Relaxed structures from a DFT study of these cases:
- HfCl4 adsorbed on a full inhibitor layer of hexanethiol (bound by HexSH → C6H13S* + ½ H2; 6.1 per nm²) on bare Cu(111)
- the reaction HfCl4 → HfCl3* + Cl* at a full inhibitor layer of hexanethiol (bound by HexSH → C6H13S* + ½ H2; 6.1 per nm²) on bare Cu(111)
- the reaction [C6H13S]* + HfCl4 → Cl* + [C6H13S]HfCl3 at a full inhibitor layer of hexanethiol (bound by HexSH → C6H13S* + ½ H2; 6.1 per nm²) on bare Cu(111)
- HfCl4 adsorbed on a full inhibitor layer of hexanethiol (bound by HexSH → C6H13S* + ½ H2; 6.1 per nm²), less one molecule per cell, on bare Cu(111)
- the reaction [C6H13S]* + HfCl4 → Cl* + [C6H13S]HfCl3 at a full inhibitor layer of hexanethiol (bound by HexSH → C6H13S* + ½ H2; 6.1 per nm²), less one molecule per cell, on bare Cu(111)

They can include metastable forms and reference structures, such as a clean host or a free molecule. Learned potentials proposed many of the starting structures, and made any amorphous part.

A slab (C54Cl4Cu108H117HfS9), relaxed in r2SCAN+rVV10 with the first 54 atoms held:
293
Lattice="13.0813 0 0 -6.5407 11.3288 0 0 0 35" pbc="T T F"
Cu 2.907 0 6
Cu 7.267 0 6
Cu 11.628 0 6
Cu 0.727 1.259 6
Cu 5.087 1.259 6
Cu 9.448 1.259 6
Cu -1.454 2.518 6
Cu 2.907 2.518 6
Cu 7.267 2.518 6
Cu 0.727 3.776 6
Cu 5.087 3.776 6
Cu 9.448 3.776 6
Cu -1.454 5.035 6
Cu 2.907 5.035 6
Cu 7.267 5.035 6
Cu -3.634 6.294 6
Cu 0.727 6.294 6
Cu 5.087 6.294 6
Cu -1.454 7.553 6
Cu 2.907 7.553 6
Cu 7.267 7.553 6
Cu -3.634 8.811 6
Cu 0.727 8.811 6
Cu 5.087 8.811 6
Cu -5.814 10.07 6
Cu -1.453 10.07 6
Cu 2.907 10.07 6
Cu 1.454 0 8.056
Cu 5.814 0 8.056
Cu 10.174 0 8.056
Cu -0.727 1.259 8.056
Cu 3.634 1.259 8.056
Cu 7.994 1.259 8.056
Cu 1.454 2.518 8.056
Cu 5.814 2.518 8.056
Cu 10.174 2.518 8.056
Cu -0.727 3.776 8.056
Cu 3.634 3.776 8.056
Cu 7.994 3.776 8.056
Cu -2.907 5.035 8.056
Cu 1.454 5.035 8.056
Cu 5.814 5.035 8.056
Cu -0.727 6.294 8.056
Cu 3.634 6.294 8.056
Cu 7.994 6.294 8.056
Cu -2.907 7.553 8.056
Cu 1.454 7.553 8.056
Cu 5.814 7.553 8.056
Cu -5.087 8.811 8.056
Cu -0.727 8.811 8.056
Cu 3.634 8.811 8.056
Cu -2.907 10.07 8.056
Cu 1.454 10.07 8.056
Cu 5.814 10.07 8.056
Cu 2.164 1.245 10.096
Cu 6.524 1.245 10.096
Cu 10.885 1.245 10.096
Cu -0.001 2.509 10.095
Cu 4.36 2.509 10.095
Cu 8.719 2.508 10.094
Cu 2.178 3.757 10.136
Cu 6.538 3.756 10.136
Cu 10.899 3.756 10.134
Cu -0.015 5.021 10.095
Cu 4.345 5.021 10.097
Cu 8.704 5.021 10.094
Cu -2.181 6.286 10.092
Cu 2.18 6.286 10.095
Cu 6.539 6.286 10.094
Cu -0.003 7.533 10.136
Cu 4.357 7.533 10.136
Cu 8.717 7.534 10.134
Cu -2.196 8.798 10.096
Cu 2.164 8.797 10.097
Cu 6.524 8.798 10.097
Cu -4.362 10.062 10.095
Cu -0.001 10.062 10.095
Cu 4.359 10.062 10.095
Cu -2.183 11.309 10.136
Cu 2.177 11.309 10.136
Cu 6.538 11.309 10.137
Cu 0.757 1.285 12.147
Cu 5.116 1.285 12.148
Cu 9.477 1.284 12.147
Cu 11.619 2.518 12.15
Cu 0.677 3.756 12.146
Cu 5.036 3.756 12.147
Cu 9.395 3.754 12.141
Cu -1.421 5.062 12.143
Cu 2.937 5.062 12.148
Cu 7.297 5.061 12.146
Cu 0.719 6.295 12.15
Cu 5.079 6.295 12.15
Cu 9.438 6.296 12.143
Cu -1.505 7.532 12.145
Cu 2.856 7.532 12.147
Cu 7.216 7.532 12.145
Cu -3.604 8.838 12.147
Cu 0.755 8.837 12.149
Cu 5.116 8.837 12.148
Cu -1.462 10.071 12.15
Cu -3.684 11.309 12.147
Cu 0.675 11.308 12.146
Cu 5.035 11.308 12.146
Cu 2.899 2.519 12.15
Cu 7.258 2.517 12.15
Cu 2.898 10.071 12.151
Cu 7.259 10.07 12.152
S 3.654 1.205 13.92
S 8.016 1.201 13.92
S 12.378 1.2 13.918
S 1.475 4.982 13.92
S 5.837 4.98 13.919
S 10.2 4.975 13.904
S -0.706 8.755 13.92
S 3.654 8.757 13.921
S 8.019 8.752 13.92
H 1.994 2.313 15.269
H 6.352 2.299 15.271
H 10.722 2.304 15.274
H -0.823 3.185 15.274
H 3.528 3.196 15.268
H 7.881 3.191 15.267
H -0.183 6.091 15.268
H 4.172 6.078 15.27
H 8.545 6.081 15.258
H -3 6.96 15.257
H 1.352 6.972 15.269
H 5.702 6.97 15.268
H -2.362 9.869 15.268
H 1.993 9.858 15.273
H 6.363 9.858 15.276
H -5.183 10.739 15.274
H -0.826 10.749 15.263
H 3.524 10.747 15.27
C 3.078 2.205 15.368
C 7.437 2.197 15.368
C 11.806 2.194 15.37
C 0.9 5.981 15.368
C 5.256 5.977 15.368
C 9.628 5.97 15.353
C 7.446 9.749 15.372
C -1.279 9.76 15.366
C 3.077 9.754 15.37
C 10.028 5.272 16.638
H 3.046 0.508 16.679
H 7.419 0.499 16.68
H 11.774 0.49 16.674
H 0.211 1.359 16.673
H 4.563 1.38 16.677
H 8.93 1.383 16.676
C 3.475 1.517 16.66
C 7.841 1.511 16.66
C 12.205 1.498 16.658
H 0.868 4.282 16.677
H 5.238 4.277 16.677
H 9.595 4.265 16.655
H -1.966 5.132 16.652
H 2.383 5.156 16.681
H 6.748 5.16 16.675
C 1.295 5.292 16.66
C 5.659 5.289 16.659
H 7.416 8.044 16.674
H -1.31 8.063 16.678
H 3.056 8.054 16.679
H -4.148 8.915 16.673
H 0.206 8.935 16.676
H 4.567 8.936 16.679
C -0.882 9.072 16.658
C 3.479 9.066 16.661
C 7.846 9.053 16.659
C 3.036 2.283 17.903
C 7.398 2.276 17.903
C 11.77 2.261 17.905
H 1.947 2.421 17.886
H 6.308 2.405 17.887
H 10.682 2.402 17.89
H -0.881 3.27 17.888
H 3.463 3.294 17.883
H 7.816 3.29 17.88
C 9.594 6.036 17.883
C 0.85 6.056 17.903
C 5.215 6.051 17.903
H -0.239 6.192 17.881
H 4.125 6.18 17.887
H 8.507 6.18 17.867
H -3.054 7.044 17.868
H 1.275 7.067 17.886
H 5.634 7.066 17.883
C -1.322 9.839 17.902
C 3.034 9.828 17.905
C 7.411 9.812 17.909
H -2.41 9.978 17.883
H 1.945 9.961 17.887
H 6.323 9.953 17.896
H -5.24 10.821 17.897
H -0.893 10.848 17.884
H 3.456 10.841 17.888
H 11.741 0.55 19.211
H 3.014 0.575 19.213
H 7.389 0.572 19.219
H 0.179 1.414 19.208
H 4.529 1.448 19.21
H 8.899 1.453 19.209
C 3.44 1.587 19.197
C 7.809 1.586 19.197
C 12.172 1.559 19.196
H 0.829 4.345 19.209
H 5.209 4.342 19.212
H 9.559 4.322 19.185
H -2.001 5.184 19.188
H 2.339 5.225 19.217
H 6.716 5.226 19.205
C 9.993 5.33 19.171
C 1.25 5.359 19.197
C 5.626 5.357 19.195
H -1.346 8.126 19.205
H 3.017 8.118 19.213
H 7.386 8.092 19.202
H -4.177 8.959 19.204
H 0.167 8.999 19.211
H 4.528 8.997 19.214
C -0.921 9.139 19.194
C 3.438 9.131 19.198
C 7.816 9.102 19.195
C 3.009 2.339 20.449
C 7.377 2.341 20.447
H 1.922 2.478 20.429
H 6.288 2.471 20.43
H 10.661 2.455 20.433
H -0.903 3.319 20.428
H 3.434 3.349 20.426
H 7.792 3.355 20.414
C 0.808 6.106 20.448
C 5.194 6.105 20.449
C 9.562 6.086 20.419
H -0.28 6.24 20.423
H 4.105 6.234 20.433
H 8.477 6.242 20.39
H -3.078 7.089 20.405
H 1.227 7.119 20.428
H 5.609 7.119 20.423
C -1.357 9.884 20.448
H -2.444 10.029 20.421
H 1.915 10.015 20.43
H 6.306 9.989 20.44
H -5.257 10.848 20.447
H -0.927 10.892 20.436
H 3.425 10.89 20.432
C -1.333 2.311 20.451
C 7.392 9.841 20.458
C 3.003 9.879 20.452
C -0.93 1.611 21.742
C 3.413 1.643 21.742
C 7.79 1.66 21.744
C 1.209 5.413 21.743
C 5.609 5.414 21.74
C 9.938 5.378 21.711
C 7.79 9.124 21.741
C -0.968 9.175 21.738
C 3.405 9.181 21.744
H 2.973 0.644 21.807
H 11.701 0.616 21.808
H 7.357 0.659 21.821
H 0.154 1.482 21.798
H 4.499 1.524 21.803
H 8.877 1.55 21.805
H 0.771 4.413 21.808
H 5.174 4.412 21.809
H 9.477 4.389 21.777
H -2.062 5.249 21.803
H 2.294 5.297 21.809
H 6.695 5.301 21.797
H 7.343 8.127 21.792
H -1.408 8.174 21.787
H 2.965 8.182 21.806
H -4.206 8.997 21.804
H 0.117 9.055 21.814
H 4.491 9.062 21.807
H -1.246 2.178 22.62
H 3.089 2.208 22.618
H 7.467 2.232 22.617
H 0.879 5.978 22.618
H 5.289 5.979 22.618
H 9.594 5.965 22.569
H -1.304 9.727 22.618
H 3.08 9.744 22.621
H 7.469 9.677 22.627
Cl -1.407 6.839 24.733
Cl 9.9 3.467 24.753
Cl 7.872 6.693 24.775
Hf -3.258 5.664 25.454
Cl -3.233 5.664 27.752

A slab (C54Cl4Cu108H117HfS9), relaxed in r2SCAN+rVV10 with the first 54 atoms held:
293
Lattice="13.0813 0 0 -6.5407 11.3288 0 0 0 35" pbc="T T F"
Cu 2.907 0 6
Cu 7.267 0 6
Cu 11.628 0 6
Cu 0.727 1.259 6
Cu 5.087 1.259 6
Cu 9.448 1.259 6
Cu -1.454 2.518 6
Cu 2.907 2.518 6
Cu 7.267 2.518 6
Cu 0.727 3.776 6
Cu 5.087 3.776 6
Cu 9.448 3.776 6
Cu -1.454 5.035 6
Cu 2.907 5.035 6
Cu 7.267 5.035 6
Cu -3.634 6.294 6
Cu 0.727 6.294 6
Cu 5.087 6.294 6
Cu -1.454 7.553 6
Cu 2.907 7.553 6
Cu 7.267 7.553 6
Cu -3.634 8.811 6
Cu 0.727 8.811 6
Cu 5.087 8.811 6
Cu -5.814 10.07 6
Cu -1.453 10.07 6
Cu 2.907 10.07 6
Cu 1.454 0 8.056
Cu 5.814 0 8.056
Cu 10.174 0 8.056
Cu -0.727 1.259 8.056
Cu 3.634 1.259 8.056
Cu 7.994 1.259 8.056
Cu 1.454 2.518 8.056
Cu 5.814 2.518 8.056
Cu 10.174 2.518 8.056
Cu -0.727 3.776 8.056
Cu 3.634 3.776 8.056
Cu 7.994 3.776 8.056
Cu -2.907 5.035 8.056
Cu 1.454 5.035 8.056
Cu 5.814 5.035 8.056
Cu -0.727 6.294 8.056
Cu 3.634 6.294 8.056
Cu 7.994 6.294 8.056
Cu -2.907 7.553 8.056
Cu 1.454 7.553 8.056
Cu 5.814 7.553 8.056
Cu -5.087 8.811 8.056
Cu -0.727 8.811 8.056
Cu 3.634 8.811 8.056
Cu -2.907 10.07 8.056
Cu 1.454 10.07 8.056
Cu 5.814 10.07 8.056
Cu 2.165 1.249 10.092
Cu 6.524 1.249 10.091
Cu 10.885 1.249 10.094
Cu -0.001 2.514 10.09
Cu 4.361 2.516 10.092
Cu 8.721 2.515 10.09
Cu 2.179 3.76 10.131
Cu 6.538 3.761 10.13
Cu 10.9 3.759 10.131
Cu -0.015 5.025 10.091
Cu 4.344 5.025 10.092
Cu 8.704 5.025 10.093
Cu -2.181 6.291 10.089
Cu 2.181 6.292 10.092
Cu 6.541 6.292 10.09
Cu -0.001 7.536 10.13
Cu 4.358 7.538 10.13
Cu 8.719 7.536 10.131
Cu -2.196 8.802 10.091
Cu 2.164 8.802 10.091
Cu 6.524 8.801 10.094
Cu -4.361 10.067 10.091
Cu 0.001 10.068 10.092
Cu 4.361 10.068 10.091
Cu -2.182 11.313 10.131
Cu 2.178 11.314 10.13
Cu 6.539 11.312 10.132
Cu 0.759 1.286 12.139
Cu 5.118 1.288 12.142
Cu 9.473 1.287 12.144
Cu 2.9 2.52 12.145
Cu 7.256 2.523 12.138
Cu 11.618 2.517 12.146
Cu 0.674 3.754 12.137
Cu 5.037 3.76 12.144
Cu 9.393 3.755 12.14
Cu -1.421 5.063 12.138
Cu 2.938 5.064 12.143
Cu 7.293 5.063 12.143
Cu 0.72 6.296 12.145
Cu 5.076 6.3 12.139
Cu 9.438 6.293 12.144
Cu -1.507 7.53 12.136
Cu 2.858 7.537 12.144
Cu 7.214 7.532 12.142
Cu -3.602 8.838 12.141
Cu 0.759 8.841 12.141
Cu 5.113 8.839 12.145
Cu -1.461 10.072 12.144
Cu 2.896 10.076 12.139
Cu 7.257 10.07 12.147
Cu -3.686 11.306 12.138
Cu 0.676 11.313 12.143
Cu 5.033 11.309 12.143
S 3.662 1.192 13.907
S 8.003 1.222 13.915
S 12.384 1.188 13.909
S 1.482 4.968 13.907
S 5.822 4.999 13.916
S 10.206 4.961 13.904
S -0.697 8.741 13.903
S 8.022 8.745 13.909
S 3.643 8.777 13.917
H 6.326 2.341 15.235
H 7.855 3.236 15.23
H 4.139 6.112 15.233
H 5.665 7.01 15.235
H 1.965 9.888 15.241
H 3.489 10.79 15.232
C 7.409 2.244 15.344
H 10.704 2.232 15.28
H 2.025 2.323 15.267
H -0.872 3.166 15.273
H 3.583 3.166 15.281
C 5.222 6.017 15.346
H 8.528 6.011 15.272
H -0.146 6.119 15.262
H -3.05 6.947 15.255
H 1.424 6.941 15.282
C 3.049 9.796 15.348
H 6.353 9.804 15.284
H -2.331 9.886 15.256
H -5.216 10.726 15.271
H -0.764 10.714 15.278
C 3.105 2.186 15.368
C 11.791 2.16 15.37
C 9.616 5.942 15.359
C 0.932 5.968 15.366
C -1.253 9.739 15.361
C 7.44 9.724 15.371
C 1.296 5.244 16.649
C -3.028 5.263 16.643
C -0.889 9.016 16.643
H 11.838 0.449 16.666
H 3.012 0.476 16.661
H 7.383 0.569 16.685
H 4.563 1.289 16.663
H 0.236 1.387 16.665
C 3.481 1.468 16.65
H 8.89 1.458 16.681
C 12.224 1.476 16.653
C 7.801 1.582 16.651
H 9.675 4.233 16.657
H 0.809 4.261 16.66
H 5.192 4.341 16.685
H 2.374 5.046 16.662
H -1.934 5.182 16.656
H 6.701 5.228 16.684
C 5.612 5.353 16.652
H -1.373 8.031 16.654
H 7.478 8.012 16.667
H 3.038 8.12 16.687
H 0.19 8.82 16.658
H -4.118 8.94 16.663
C -5.211 9.036 16.654
H 4.537 9.024 16.687
C 3.446 9.137 16.655
H 7.76 3.381 17.845
H 5.572 7.15 17.849
C 3.077 2.238 17.903
C 11.758 2.214 17.904
H 10.664 2.3 17.892
H 1.995 2.426 17.888
C 7.343 2.366 17.878
H 6.253 2.489 17.851
H -0.945 3.244 17.887
H 3.55 3.228 17.894
C 0.906 6.022 17.901
C 9.58 5.996 17.893
C 5.153 6.136 17.88
H 8.484 6.071 17.882
H -0.172 6.23 17.888
H 4.063 6.262 17.85
H -3.133 7.03 17.877
H 1.398 7.004 17.891
C -1.283 9.793 17.894
C 7.412 9.775 17.908
C 2.977 9.914 17.882
H 6.318 9.863 17.903
H -2.361 9.999 17.877
H 1.885 10.025 17.851
H -5.289 10.804 17.889
H -0.793 10.776 17.885
H 3.381 10.934 17.851
H 2.972 0.521 19.198
H 11.82 0.501 19.209
H 7.337 0.674 19.208
H 4.53 1.317 19.197
H 0.212 1.446 19.204
C -0.883 1.532 19.194
C 3.449 1.51 19.189
H 8.837 1.57 19.207
C 7.746 1.692 19.184
H 0.768 4.31 19.199
H 9.67 4.276 19.184
H 5.131 4.446 19.212
H 2.344 5.069 19.187
C -3.054 5.315 19.179
H -1.958 5.251 19.195
C 1.268 5.287 19.185
H 6.641 5.327 19.206
C 5.551 5.46 19.186
H -1.424 8.084 19.196
H 7.489 8.056 19.203
H 2.989 8.22 19.209
H 0.152 8.843 19.187
H -4.125 9.009 19.197
C -5.221 9.089 19.192
C -0.924 9.061 19.181
H 4.474 9.141 19.22
C 3.382 9.245 19.189
C 3.059 2.272 20.448
H 10.641 2.349 20.426
C 11.734 2.261 20.448
C 7.296 2.45 20.426
H 1.98 2.466 20.432
H 6.206 2.571 20.398
H -0.969 3.29 20.426
H 3.535 3.26 20.429
H 7.707 3.466 20.397
C 9.543 6.022 20.437
C 0.908 6.059 20.448
H 8.448 6.085 20.414
C 5.111 6.223 20.428
H -0.167 6.277 20.444
H 4.022 6.356 20.401
H 1.406 7.036 20.424
H -3.185 7.06 20.427
H 5.533 7.235 20.398
C -1.291 9.839 20.437
H 6.307 9.879 20.448
C 2.909 9.993 20.429
H -2.367 10.052 20.429
H 1.818 10.1 20.388
H -5.319 10.842 20.432
H -0.797 10.818 20.41
H 3.307 11.015 20.407
C 7.401 9.807 20.454
C 3.434 1.55 21.735
C 12.166 1.582 21.74
C 7.703 1.769 21.727
C 1.281 5.326 21.729
C 9.992 5.34 21.721
C 5.51 5.538 21.728
C -5.217 9.129 21.737
C -0.917 9.116 21.723
C 3.308 9.316 21.733
H 2.947 0.572 21.794
H 11.768 0.565 21.803
H 7.28 0.762 21.795
H 4.513 1.381 21.792
H 0.174 1.511 21.805
H 8.79 1.67 21.798
H 9.634 4.307 21.767
H 0.749 4.373 21.81
H 5.075 4.537 21.797
H 2.353 5.107 21.758
H -1.998 5.307 21.789
H 6.596 5.426 21.799
H -1.427 8.15 21.794
H 7.486 8.105 21.801
H 2.896 8.304 21.797
H 0.158 8.922 21.768
H -4.126 9.077 21.784
H 4.396 9.23 21.817
H 3.138 2.124 22.616
H 11.816 2.133 22.616
H 7.362 2.335 22.597
H 1.04 5.918 22.613
H 9.617 5.863 22.603
H 5.176 6.108 22.598
H -5.562 9.669 22.622
H -1.189 9.701 22.605
H 2.95 9.876 22.6
Cl -3.047 8.018 24.726
Cl -1.121 4.773 24.789
Cl 0.732 8.047 24.797
Hf -1.163 6.955 25.523
Cl -1.209 6.977 27.824

A slab (C54Cu108H117S9), relaxed in r2SCAN+rVV10 with the first 54 atoms held:
288
Lattice="13.0813 0 0 -6.5407 11.3288 0 0 0 30" pbc="T T F"
Cu 2.907 0 6
Cu 7.267 0 6
Cu 11.628 0 6
Cu 0.727 1.259 6
Cu 5.087 1.259 6
Cu 9.448 1.259 6
Cu -1.454 2.518 6
Cu 2.907 2.518 6
Cu 7.267 2.518 6
Cu 0.727 3.776 6
Cu 5.087 3.776 6
Cu 9.448 3.776 6
Cu -1.454 5.035 6
Cu 2.907 5.035 6
Cu 7.267 5.035 6
Cu -3.634 6.294 6
Cu 0.727 6.294 6
Cu 5.087 6.294 6
Cu -1.454 7.553 6
Cu 2.907 7.553 6
Cu 7.267 7.553 6
Cu -3.634 8.811 6
Cu 0.727 8.811 6
Cu 5.087 8.811 6
Cu -5.814 10.07 6
Cu -1.453 10.07 6
Cu 2.907 10.07 6
Cu 1.454 0 8.056
Cu 5.814 0 8.056
Cu 10.174 0 8.056
Cu -0.727 1.259 8.056
Cu 3.634 1.259 8.056
Cu 7.994 1.259 8.056
Cu 1.454 2.518 8.056
Cu 5.814 2.518 8.056
Cu 10.174 2.518 8.056
Cu -0.727 3.776 8.056
Cu 3.634 3.776 8.056
Cu 7.994 3.776 8.056
Cu -2.907 5.035 8.056
Cu 1.454 5.035 8.056
Cu 5.814 5.035 8.056
Cu -0.727 6.294 8.056
Cu 3.634 6.294 8.056
Cu 7.994 6.294 8.056
Cu -2.907 7.553 8.056
Cu 1.454 7.553 8.056
Cu 5.814 7.553 8.056
Cu -5.087 8.811 8.056
Cu -0.727 8.811 8.056
Cu 3.634 8.811 8.056
Cu -2.907 10.07 8.056
Cu 1.454 10.07 8.056
Cu 5.814 10.07 8.056
Cu 2.162 1.25 10.095
Cu 6.522 1.25 10.096
Cu 10.883 1.25 10.095
Cu 0 2.517 10.094
Cu 4.361 2.517 10.094
Cu 8.721 2.516 10.094
Cu 2.177 3.761 10.136
Cu 6.537 3.761 10.136
Cu 10.898 3.761 10.136
Cu -0.019 5.026 10.095
Cu 4.342 5.026 10.095
Cu 8.702 5.026 10.095
Cu -2.18 6.293 10.094
Cu 2.181 6.293 10.094
Cu 6.541 6.293 10.094
Cu -0.003 7.537 10.136
Cu 4.357 7.537 10.136
Cu 8.718 7.537 10.136
Cu -2.199 8.802 10.095
Cu 2.161 8.802 10.095
Cu 6.522 8.802 10.095
Cu -4.36 10.069 10.094
Cu 0 10.069 10.094
Cu 4.361 10.069 10.094
Cu -2.183 11.314 10.136
Cu 2.177 11.314 10.136
Cu 6.537 11.313 10.136
Cu 0.757 1.289 12.147
Cu 5.117 1.289 12.149
Cu 9.477 1.289 12.148
Cu 2.896 2.524 12.147
Cu 7.256 2.524 12.147
Cu 11.617 2.523 12.148
Cu 0.673 3.758 12.146
Cu 5.034 3.758 12.147
Cu 9.394 3.757 12.147
Cu -1.423 5.066 12.147
Cu 2.936 5.065 12.149
Cu 7.297 5.065 12.147
Cu 0.716 6.3 12.147
Cu 5.076 6.3 12.147
Cu 9.437 6.3 12.148
Cu -1.507 7.534 12.146
Cu 2.853 7.535 12.147
Cu 7.213 7.534 12.146
Cu -3.603 8.842 12.148
Cu 0.756 8.842 12.148
Cu 5.117 8.842 12.148
Cu -1.464 10.076 12.147
Cu 2.896 10.076 12.147
Cu 7.257 10.076 12.148
Cu -3.687 11.311 12.146
Cu 0.673 11.311 12.147
Cu 5.033 11.31 12.147
S 3.646 1.223 13.921
S 8.005 1.222 13.921
S 12.368 1.219 13.919
S 1.466 4.999 13.921
S 5.825 4.998 13.92
S 10.188 4.995 13.919
S -0.715 8.775 13.921
S 3.645 8.775 13.92
S 8.009 8.772 13.919
H 6.34 2.32 15.269
H 10.707 2.314 15.274
H 1.997 2.352 15.266
H -0.844 3.207 15.269
H 3.545 3.215 15.268
H 7.869 3.215 15.265
H -0.183 6.129 15.264
H 4.158 6.094 15.269
H 8.53 6.094 15.274
H -3.019 6.983 15.269
H 1.366 6.989 15.27
H 5.686 6.991 15.264
H -2.369 9.897 15.264
H 1.981 9.87 15.272
H 6.354 9.88 15.271
H -5.189 10.759 15.271
H -0.825 10.765 15.268
H 3.508 10.77 15.262
C 3.079 2.23 15.368
C 7.425 2.221 15.368
C 11.792 2.214 15.37
C 0.898 6.005 15.368
C 5.243 5.996 15.367
C 9.614 5.991 15.37
C -1.287 9.779 15.367
C 3.067 9.775 15.368
C 7.437 9.769 15.37
H 3.016 0.537 16.684
H 7.409 0.526 16.684
H 11.775 0.515 16.682
H 0.205 1.4 16.679
H 4.549 1.383 16.683
H 8.917 1.415 16.681
C 3.463 1.538 16.662
C 7.828 1.54 16.662
C 12.197 1.527 16.661
H 0.828 4.311 16.683
H 5.231 4.302 16.684
H 9.594 4.292 16.681
H -1.975 5.174 16.678
H 2.364 5.152 16.683
H 6.737 5.193 16.681
C 1.279 5.311 16.662
C 5.647 5.316 16.661
C 10.017 5.304 16.661
H -1.345 8.085 16.683
H 3.062 8.081 16.685
H 7.4 8.07 16.68
H -4.161 8.938 16.679
H 0.184 8.936 16.683
H 4.565 8.978 16.68
C -0.902 9.088 16.662
C 3.475 9.097 16.661
C 7.833 9.078 16.661
C 3.034 2.316 17.903
C 7.379 2.306 17.903
C 11.752 2.29 17.905
H 6.289 2.432 17.882
H 10.662 2.418 17.888
H 1.949 2.474 17.881
H -0.911 3.305 17.884
H 3.482 3.318 17.881
H 7.797 3.321 17.88
C 0.852 6.09 17.902
C 5.197 6.081 17.902
C 9.574 6.068 17.905
H -0.234 6.25 17.881
H 4.106 6.203 17.883
H 8.485 6.201 17.886
H -3.084 7.081 17.884
H 1.301 7.091 17.88
H 5.611 7.097 17.878
C 7.396 9.846 17.905
C -1.334 9.864 17.902
C 3.023 9.861 17.902
H -2.421 10.016 17.881
H 1.932 9.982 17.883
H 6.307 9.987 17.887
H -5.255 10.855 17.885
H -0.892 10.868 17.88
H 3.436 10.878 17.879
H 2.974 0.612 19.217
H 7.371 0.601 19.217
H 11.743 0.583 19.217
H 0.17 1.469 19.213
H 4.507 1.455 19.216
H 8.877 1.49 19.215
C -0.92 1.598 19.2
C 3.42 1.615 19.199
C 7.787 1.617 19.199
H 0.791 4.386 19.217
H 5.195 4.378 19.219
H 9.558 4.361 19.216
H -2.012 5.24 19.214
H 2.324 5.229 19.217
H 6.699 5.269 19.213
C -3.102 5.374 19.199
C 1.237 5.39 19.199
C 5.608 5.395 19.199
H 7.366 8.137 19.215
H -1.384 8.16 19.217
H 3.023 8.156 19.217
H -4.197 9.006 19.214
H 0.143 9.012 19.216
H 4.526 9.051 19.214
C 7.796 9.148 19.199
C -0.944 9.166 19.199
C 3.435 9.174 19.199
C 3.001 2.378 20.448
C 7.346 2.368 20.448
H 1.916 2.537 20.425
H 6.258 2.497 20.425
H 10.635 2.478 20.429
H -0.941 3.361 20.427
H 3.445 3.38 20.423
H 7.763 3.382 20.424
C 5.169 6.147 20.448
C 0.817 6.153 20.448
H -0.268 6.308 20.426
H 4.08 6.274 20.426
H 8.457 6.262 20.427
H -3.113 7.137 20.427
H 1.258 7.157 20.421
H 5.584 7.161 20.421
C -1.367 9.927 20.448
C 2.991 9.923 20.448
H 1.902 10.049 20.424
H 6.279 10.043 20.429
H -2.453 10.078 20.426
H -5.288 10.911 20.427
H -0.93 10.932 20.421
H 3.405 10.938 20.425
C 11.723 2.348 20.451
C -3.536 6.126 20.45
C -5.716 9.902 20.451
C -0.95 1.655 21.744
C 3.389 1.677 21.743
C 7.752 1.678 21.743
C -3.134 5.431 21.744
C 1.21 5.455 21.743
C 5.579 5.459 21.743
C -5.315 9.205 21.744
C -0.972 9.23 21.743
C 3.399 9.233 21.743
H 2.93 0.687 21.809
H 7.319 0.675 21.808
H 11.698 0.653 21.809
H 0.137 1.544 21.806
H 4.472 1.538 21.807
H 8.839 1.567 21.808
H 9.508 4.431 21.808
H 0.756 4.463 21.811
H 5.143 4.459 21.815
H -2.048 5.314 21.807
H 2.294 5.322 21.806
H 6.666 5.346 21.803
H -1.424 8.236 21.81
H 2.967 8.23 21.808
H 7.321 8.208 21.809
H -4.23 9.082 21.805
H 0.112 9.099 21.805
H 4.486 9.124 21.806
H -1.279 2.219 22.62
H 7.422 2.242 22.618
H 3.074 2.25 22.618
H -3.46 5.996 22.62
H 0.893 6.028 22.618
H 5.255 6.028 22.618
H -5.637 9.772 22.62
H -1.291 9.801 22.618
H 3.069 9.797 22.618
